Relaxed structures: F-43m ZnSe(100) on I-4 Cu2ZnSnSe4(100)

4 cells of ZnSe(100) on 1 of Cu2ZnSnSe4(100), with [010] along [010]; the film is strained by +0.6% and +0.4% in the plane and −0.5% along its normal. The learned potential PET-MAD placed the film on the substrate, for up to three pairs of terminations. DFT then relaxed up to 6 Å on each side of the interface, with the rest of the substrate held and the rest of the film rigid, and the same atoms of each slab alone.

The interface (16 Cu, 60 Se, 8 Sn and 36 Zn atoms), relaxed in r2SCAN+rVV10:
120
Lattice="5.6784 0 0 0 11.3305 0 0 0 56" pbc="T T F"
Se 4.395 1.289 6.638
Se 1.311 4.441 6.56
Sn 0.035 2.936 8.023
Zn 3.072 0.709 8.408
Cu 2.566 5.009 8.35
Cu 0.001 8.505 9.26
Se 1.52 6.89 9.556
Se 4.139 10.083 9.601
Se 1.338 1.431 9.792
Se 4.228 4.235 9.76
Cu 2.819 2.809 11.093
Zn 5.675 5.664 11.101
Sn 2.82 8.485 11.135
Cu 5.63 11.252 11.094
Se 4.205 1.359 12.442
Se 1.518 4.307 12.487
Se 4.312 7.024 12.638
Se 1.321 9.972 12.593
Zn 2.839 0 13.96
Sn 0 2.833 13.96
Cu 2.839 5.665 13.96
Cu 0 8.498 13.96
Se 1.366 7.024 15.281
Se 4.357 9.972 15.326
Se 4.161 4.307 15.433
Se 1.473 1.359 15.477
Cu 0 0 16.799
Cu 2.839 2.833 16.799
Zn 0 5.665 16.799
Sn 2.839 8.498 16.799
Se 4.205 1.359 18.12
Se 1.518 4.307 18.165
Se 4.312 7.024 18.317
Se 1.321 9.972 18.272
Zn 2.839 0 19.638
Sn 0 2.833 19.638
Cu 2.839 5.665 19.638
Cu 0 8.498 19.638
Se 1.366 7.024 20.96
Se 4.357 9.972 21.004
Se 4.161 4.307 21.111
Se 1.473 1.359 21.156
Cu 0 0 22.477
Cu 2.839 2.833 22.477
Zn 0 5.665 22.477
Sn 2.839 8.498 22.477
Se 4.205 1.359 23.799
Se 1.518 4.307 23.844
Se 4.309 7.02 23.991
Se 1.323 9.975 23.95
Zn 2.829 0.018 25.315
Sn 0.005 2.826 25.318
Cu 2.85 5.652 25.315
Cu 5.671 8.501 25.299
Se 1.357 7.015 26.615
Se 4.364 9.976 26.674
Se 1.486 1.374 26.839
Se 4.165 4.298 26.787
Cu 5.641 0.058 28.145
Zn 0.083 5.568 28.134
Sn 2.808 8.524 28.093
Cu 2.87 2.82 28.185
Se 4.268 1.424 29.51
Se 1.45 4.202 29.544
Se 4.32 7.015 29.602
Se 1.343 10.033 29.59
Zn 5.65 2.806 30.903
Zn 2.923 0.107 30.965
Zn 2.772 5.585 30.994
Zn 0.026 8.528 31.023
Se 1.413 1.427 32.362
Se 4.27 4.245 32.364
Se 1.427 7.082 32.378
Se 4.255 9.924 32.373
Zn 0.013 0.016 33.768
Zn 2.837 2.833 33.759
Zn 5.668 5.657 33.774
Zn 2.847 8.506 33.783
Se 4.259 1.421 35.169
Se 1.422 4.252 35.17
Se 4.262 7.084 35.173
Se 1.42 9.918 35.172
Zn 2.84 0.004 36.571
Zn 0.001 2.837 36.571
Zn 2.84 5.669 36.571
Zn 0.001 8.502 36.571
Se 1.421 1.42 37.975
Se 4.26 4.253 37.975
Se 1.421 7.085 37.975
Se 4.26 9.918 37.975
Zn 0.001 0.004 39.38
Zn 2.84 2.837 39.38
Zn 0.001 5.669 39.38
Zn 2.84 8.502 39.38
Se 4.26 1.42 40.785
Se 1.421 4.253 40.785
Se 4.26 7.085 40.785
Se 1.421 9.918 40.785
Zn 2.84 0.004 42.189
Zn 0.001 2.837 42.189
Zn 2.84 5.669 42.189
Zn 0.001 8.502 42.189
Se 1.421 1.42 43.594
Se 4.26 4.253 43.594
Se 1.421 7.085 43.594
Se 4.26 9.918 43.594
Zn 2.854 2.853 44.991
Zn 5.663 5.656 44.992
Zn 2.854 8.518 44.991
Zn 5.663 11.321 44.992
Se 4.259 1.423 46.416
Se 1.421 4.255 46.414
Se 4.259 7.088 46.416
Se 1.421 9.92 46.414
Zn 2.49 0.359 47.724
Zn 0.353 2.49 47.725
Zn 2.49 6.024 47.724
Zn 0.353 8.156 47.725
Se 1.411 1.413 49.445
Se 1.411 7.079 49.445

The strained slab of F-43m ZnSe(100) alone (28 Se and 28 Zn atoms), relaxed in r2SCAN+rVV10:
56
Lattice="5.6784 0 0 0 11.3305 0 0 0 33.6" pbc="T T F"
Se 1.423 4.256 6.736
Se 1.423 9.922 6.737
Zn 0.357 3.193 8.459
Zn 2.489 5.317 8.461
Zn 0.357 8.857 8.459
Zn 2.489 10.983 8.462
Se 1.419 1.421 9.771
Se 4.26 4.252 9.77
Se 1.419 7.084 9.771
Se 4.261 9.917 9.77
Zn 5.659 0.022 11.192
Zn 2.861 2.813 11.191
Zn 5.659 5.687 11.193
Zn 2.86 8.478 11.19
Se 4.259 1.417 12.606
Se 1.421 4.25 12.576
Se 4.258 7.083 12.605
Se 1.42 9.916 12.576
Zn 2.839 0.001 13.99
Zn 0 2.834 13.99
Zn 2.839 5.666 13.99
Zn 0 8.499 13.99
Se 1.419 1.417 15.395
Se 4.259 4.25 15.395
Se 1.419 7.083 15.395
Se 4.259 9.915 15.395
Zn 0 0.001 16.799
Zn 2.839 2.834 16.799
Zn 0 5.666 16.799
Zn 2.839 8.499 16.799
Se 4.259 1.417 18.204
Se 1.419 4.25 18.204
Se 4.259 7.083 18.204
Se 1.419 9.915 18.204
Zn 2.839 0.001 19.609
Zn 0 2.834 19.609
Zn 2.839 5.666 19.609
Zn 0 8.499 19.609
Se 1.419 1.417 21.013
Se 4.259 4.25 21.013
Se 1.419 7.083 21.013
Se 4.259 9.915 21.013
Zn 2.852 2.85 22.411
Zn 5.662 5.653 22.412
Zn 2.852 8.515 22.411
Zn 5.662 11.318 22.412
Se 4.258 1.42 23.835
Se 1.42 4.252 23.833
Se 4.258 7.085 23.835
Se 1.42 9.917 23.833
Zn 2.489 0.356 25.143
Zn 0.351 2.487 25.144
Zn 2.489 6.022 25.143
Zn 0.351 8.153 25.144
Se 1.41 1.411 26.864
Se 1.41 7.076 26.864

The interface (16 Cu, 60 Se, 8 Sn and 36 Zn atoms), relaxed in r2SCAN+rVV10:
120
Lattice="5.6784 0 0 0 11.3305 0 0 0 56" pbc="T T F"
Se 0.955 10.595 6.663
Se 4.841 0.908 6.79
Sn 0.591 3.031 7.873
Zn 2.81 0.097 8.175
Cu 0.47 9.152 8.393
Cu 2.75 5.533 9.036
Se 1.232 7.155 9.459
Se 4.255 9.961 9.545
Se 4.369 4.069 9.569
Se 1.506 1.418 9.743
Cu 2.875 2.86 11.035
Zn 5.605 5.606 10.988
Sn 2.828 8.493 11.046
Cu 5.67 11.322 10.958
Se 4.205 1.359 12.337
Se 1.518 4.307 12.382
Se 4.312 7.024 12.534
Se 1.321 9.972 12.489
Zn 2.839 0 13.855
Sn 0 2.833 13.855
Cu 2.839 5.665 13.855
Cu 0 8.498 13.855
Se 1.366 7.024 15.177
Se 4.357 9.972 15.221
Se 4.161 4.307 15.328
Se 1.473 1.359 15.373
Cu 0 0 16.694
Cu 2.839 2.833 16.694
Zn 0 5.665 16.694
Sn 2.839 8.498 16.694
Se 4.205 1.359 18.016
Se 1.518 4.307 18.061
Se 4.312 7.024 18.212
Se 1.321 9.972 18.167
Zn 2.839 0 19.534
Sn 0 2.833 19.534
Cu 2.839 5.665 19.534
Cu 0 8.498 19.534
Se 1.366 7.024 20.855
Se 4.357 9.972 20.9
Se 4.161 4.307 21.006
Se 1.473 1.359 21.051
Cu 0 0 22.373
Cu 2.839 2.833 22.373
Zn 0 5.665 22.373
Sn 2.839 8.498 22.373
Se 4.205 1.359 23.694
Se 1.518 4.307 23.739
Se 1.323 9.975 23.845
Se 4.309 7.019 23.886
Zn 2.829 0.018 25.21
Sn 0.004 2.826 25.214
Cu 2.848 5.652 25.212
Cu 5.67 8.501 25.195
Se 1.354 7.014 26.511
Se 4.362 9.975 26.57
Se 1.483 1.373 26.734
Se 4.162 4.296 26.683
Cu 5.638 0.058 28.041
Zn 0.079 5.568 28.03
Sn 2.805 8.523 27.989
Cu 2.866 2.817 28.081
Se 4.264 1.423 29.406
Se 1.446 4.201 29.439
Se 4.316 7.015 29.499
Se 1.34 10.032 29.486
Zn 5.646 2.805 30.799
Zn 2.919 0.106 30.861
Zn 2.767 5.583 30.891
Zn 0.023 8.528 30.919
Se 1.408 1.426 32.258
Se 4.265 4.244 32.261
Se 1.422 7.081 32.275
Se 4.25 9.923 32.27
Zn 0.008 0.015 33.665
Zn 2.832 2.832 33.655
Zn 5.663 5.655 33.671
Zn 2.842 8.505 33.68
Se 4.253 1.419 35.066
Se 1.417 4.251 35.067
Se 4.256 7.082 35.07
Se 1.415 9.917 35.068
Zn 2.835 0.002 36.467
Zn 5.674 2.835 36.467
Zn 2.835 5.668 36.467
Zn 5.674 8.5 36.467
Se 1.415 1.419 37.872
Se 4.254 4.251 37.872
Se 1.415 7.084 37.872
Se 4.254 9.916 37.872
Zn 5.674 0.002 39.276
Zn 2.835 2.835 39.276
Zn 5.674 5.668 39.276
Zn 2.835 8.5 39.276
Se 4.254 1.419 40.681
Se 1.415 4.251 40.681
Se 4.254 7.084 40.681
Se 1.415 9.916 40.681
Zn 2.835 0.002 42.086
Zn 5.674 2.835 42.086
Zn 2.835 5.668 42.086
Zn 5.674 8.5 42.086
Se 1.415 1.419 43.491
Se 4.254 4.251 43.491
Se 1.415 7.084 43.491
Se 4.254 9.916 43.491
Zn 2.848 2.851 44.888
Zn 5.657 5.654 44.889
Zn 2.848 8.517 44.888
Zn 5.657 11.319 44.889
Se 4.254 1.421 46.312
Se 1.415 4.253 46.31
Se 4.254 7.087 46.312
Se 1.415 9.918 46.31
Zn 2.484 0.358 47.621
Zn 0.347 2.489 47.622
Zn 2.484 6.023 47.621
Zn 0.347 8.154 47.622
Se 1.405 1.412 49.342
Se 1.405 7.077 49.342

The interface (16 Cu, 60 Se, 8 Sn and 36 Zn atoms), relaxed in r2SCAN+rVV10:
120
Lattice="5.6784 0 0 0 11.3305 0 0 0 56" pbc="T T F"
Se 0.955 10.595 6.957
Se 4.841 0.908 7.084
Sn 0.591 3.031 8.167
Zn 2.81 0.097 8.469
Cu 0.47 9.152 8.688
Cu 2.75 5.533 9.33
Se 1.232 7.155 9.753
Se 4.255 9.961 9.839
Se 4.369 4.069 9.863
Se 1.506 1.418 10.037
Cu 2.875 2.86 11.329
Zn 5.605 5.606 11.282
Sn 2.828 8.493 11.34
Cu 5.67 11.322 11.252
Se 4.205 1.359 12.631
Se 1.518 4.307 12.676
Se 4.312 7.024 12.828
Se 1.321 9.972 12.783
Zn 2.839 0 14.149
Sn 0 2.833 14.149
Cu 2.839 5.665 14.149
Cu 0 8.498 14.149
Se 1.366 7.024 15.471
Se 4.357 9.972 15.515
Se 4.161 4.307 15.622
Se 1.473 1.359 15.667
Cu 0 0 16.988
Cu 2.839 2.833 16.988
Zn 0 5.665 16.988
Sn 2.839 8.498 16.988
Se 4.205 1.359 18.31
Se 1.518 4.307 18.355
Se 4.312 7.024 18.506
Se 1.321 9.972 18.461
Zn 2.839 0 19.828
Sn 0 2.833 19.828
Cu 2.839 5.665 19.828
Cu 0 8.498 19.828
Se 1.366 7.024 21.149
Se 4.357 9.972 21.194
Se 1.473 1.359 21.345
Se 4.161 4.307 21.3
Cu 0 0 22.667
Cu 2.839 2.833 22.667
Zn 0 5.665 22.667
Sn 2.839 8.498 22.667
Se 4.205 1.359 23.988
Se 1.518 4.307 24.033
Se 1.348 10.006 24.14
Se 4.311 7.028 24.171
Zn 2.93 0.001 25.549
Sn 5.676 2.819 25.538
Cu 2.841 5.677 25.522
Cu 5.662 8.537 25.481
Se 1.384 7.106 26.736
Se 4.309 9.899 26.902
Se 4.164 4.333 26.97
Se 1.526 1.344 27.082
Cu 0.568 10.696 27.935
Cu 2.379 3.311 28.079
Zn 5.593 5.957 28.299
Sn 2.371 8.896 28.471
Se 1.312 4.543 29.647
Se 3.87 7.07 29.588
Zn 5.087 8.37 31.246
Zn 0.021 3.264 31.272
Se 1.259 1.384 31.856
Se 3.829 10.228 31.861
Se 3.864 4.463 32.023
Se 1.228 7.158 32.02
Zn 5.382 0.161 33.28
Zn 2.53 2.868 33.331
Zn 2.557 8.751 33.339
Zn 5.379 5.826 33.402
Se 3.986 1.542 34.776
Se 1.138 4.362 34.765
Se 3.941 7.268 34.776
Se 1.092 10.086 34.769
Zn 2.538 5.814 36.148
Zn 2.538 0.148 36.157
Zn 5.378 2.984 36.162
Zn 5.383 8.651 36.165
Se 1.119 1.565 37.568
Se 3.958 4.398 37.568
Se 1.119 7.231 37.568
Se 3.958 10.063 37.568
Zn 5.378 0.149 38.972
Zn 2.538 2.982 38.972
Zn 5.378 5.814 38.972
Zn 2.538 8.647 38.972
Se 3.958 1.565 40.377
Se 1.119 4.398 40.377
Se 3.958 7.231 40.377
Se 1.119 10.063 40.377
Zn 2.538 0.149 41.782
Zn 5.378 2.982 41.782
Zn 2.538 5.814 41.782
Zn 5.378 8.647 41.782
Se 1.119 1.565 43.186
Se 3.958 4.398 43.186
Se 1.119 7.231 43.186
Se 3.958 10.063 43.186
Zn 5.378 0.149 44.591
Zn 2.538 2.982 44.591
Zn 5.378 5.814 44.591
Zn 2.538 8.647 44.591
Se 3.965 1.554 45.995
Se 1.108 4.406 45.995
Se 3.965 7.219 45.995
Se 1.108 10.071 45.995
Zn 2.533 0.149 47.418
Zn 5.374 2.982 47.415
Zn 2.533 5.814 47.418
Zn 5.374 8.647 47.415
Se 1.283 1.734 48.871
Se 3.792 4.234 48.87
Se 1.283 7.399 48.871
Se 3.792 9.9 48.87
Zn 5.377 0.152 48.987
Zn 5.377 5.818 48.987

The strained slab of F-43m ZnSe(100) alone (28 Se and 28 Zn atoms), relaxed in r2SCAN+rVV10:
56
Lattice="5.6784 0 0 0 11.3305 0 0 0 30.24" pbc="T T F"
Zn 5.384 2.997 6.517
Zn 5.387 8.666 6.513
Se 1.292 1.416 6.63
Se 3.804 4.583 6.631
Se 1.293 7.081 6.628
Se 3.803 10.248 6.629
Zn 5.388 0.164 8.084
Zn 2.55 2.997 8.081
Zn 5.39 5.83 8.084
Zn 2.549 8.663 8.08
Se 3.979 1.592 9.507
Se 1.12 4.401 9.507
Se 3.98 7.258 9.506
Se 1.119 10.067 9.506
Zn 2.55 0.164 10.896
Zn 5.389 2.996 10.916
Zn 2.55 5.829 10.896
Zn 5.389 8.662 10.916
Se 1.128 1.578 12.307
Se 3.967 4.41 12.307
Se 1.128 7.243 12.307
Se 3.967 10.076 12.307
Zn 5.386 0.161 13.712
Zn 2.547 2.994 13.712
Zn 5.386 5.827 13.712
Zn 2.547 8.659 13.712
Se 3.967 1.578 15.117
Se 1.128 4.41 15.117
Se 3.967 7.243 15.117
Se 1.128 10.076 15.117
Zn 2.547 0.161 16.521
Zn 5.386 2.994 16.521
Zn 2.547 5.827 16.521
Zn 5.386 8.659 16.521
Se 1.128 1.578 17.926
Se 3.967 4.41 17.926
Se 1.128 7.243 17.926
Se 3.967 10.076 17.926
Zn 5.386 0.161 19.331
Zn 2.547 2.994 19.331
Zn 5.386 5.827 19.331
Zn 2.547 8.659 19.331
Se 3.973 1.566 20.735
Se 1.117 4.418 20.734
Se 3.973 7.231 20.735
Se 1.117 10.083 20.734
Zn 2.542 0.161 22.157
Zn 5.383 2.994 22.155
Zn 2.542 5.826 22.157
Zn 5.383 8.659 22.155
Se 1.291 1.746 23.611
Se 3.801 4.247 23.61
Se 1.291 7.412 23.611
Se 3.801 9.912 23.61
Zn 5.386 0.165 23.727
Zn 5.386 5.83 23.727
